Relaxed surfaces of LiSiZnO4H (P21)

Miller indices refer to the conventional cell with roughly a = 4.3 Å, b = 4.3 Å, c = 8.7 Å, beta = 80.3°. A slab's termination, or an adsorbate's site, needn't be the most stable one. Unless it was free, the lattice is the bulk crystal's, which may come from another functional.

A (001) slab (4 H, 4 Li, 16 O, 4 Si and 4 Zn atoms), relaxed in r2SCAN+D4:
32
Lattice="4.2865 0 0 0 4.3303 0 0 0 30.792" pbc="T T F"
H 1.72 1.662 7.699
O 3.188 0.595 8.013
O 1.004 2.266 8.023
Zn 2.128 3.647 8.94
Si 4.191 1.393 8.972
O 0.853 0.463 9.931
O 3.357 2.432 9.915
Li 2.101 1.456 11.081
Li 4.247 3.602 11.118
O 3.029 0.234 12.273
O 1.181 2.661 12.276
Si 2.076 3.641 13.229
Zn 4.272 1.422 13.276
O 1.158 0.212 14.2
O 3.036 2.665 14.165
H 3.186 2.869 15.176
H 1.042 0.346 15.616
O 0.893 0.551 16.627
O 3.301 3.004 16.592
Zn 2.129 1.794 17.516
Si 4.219 3.905 17.564
O 3.324 0.555 18.516
O 0.886 2.982 18.519
Li 4.244 1.76 19.711
Li 2.104 3.944 19.674
O 1.214 0.784 20.877
O 2.996 2.753 20.861
Si 2.048 1.823 21.82
Zn 4.272 3.899 21.852
O 3.148 0.95 22.769
O 1.045 2.62 22.779
H 3.864 1.554 23.093
